Relaxed crystal structures

FeNiPd2 (P4/mmm), relaxed in r2SCAN:
{"group": "P4/mmm", "cell": {"a": 3.82, "c": 3.641}, "sites": [["Fe", "1a", 0, 0, 0], ["Ni", "1c", 0.5, 0.5, 0], ["Pd", "2e", 0, 0.5, 0.5]]}

FePd2Cu (P4/mmm), relaxed in r2SCAN:
{"group": "P4/mmm", "cell": {"a": 3.968, "c": 3.437}, "sites": [["Fe", "1a", 0, 0, 0], ["Cu", "1c", 0.5, 0.5, 0], ["Pd", "2e", 0, 0.5, 0.5]]}

FePd (I41/amd), relaxed in r2SCAN:
{"group": "I4_1/amd", "origin": 1, "cell": {"a": 3.757, "c": 7.803}, "sites": [["Fe", "4a", 0, 0, 0], ["Pd", "4b", 0, 0, 0.5]]}

FeCoPd2 (P4/mmm), relaxed in r2SCAN:
{"group": "P4/mmm", "cell": {"a": 2.675, "c": 7.506}, "sites": [["Fe", "1a", 0, 0, 0], ["Co", "1b", 0, 0, 0.5], ["Pd", "2h", 0.5, 0.5, 0.2517]]}

Fe4Pd3Pt (P4/mmm), relaxed in r2SCAN:
{"group": "P4/mmm", "cell": {"a": 5.433, "c": 3.732}, "sites": [["Pt", "1a", 0, 0, 0], ["Pd", "1c", 0.5, 0.5, 0], ["Pd", "2f", 0, 0.5, 0], ["Fe", "4k", 0.2491, 0.2491, 0.5]]}
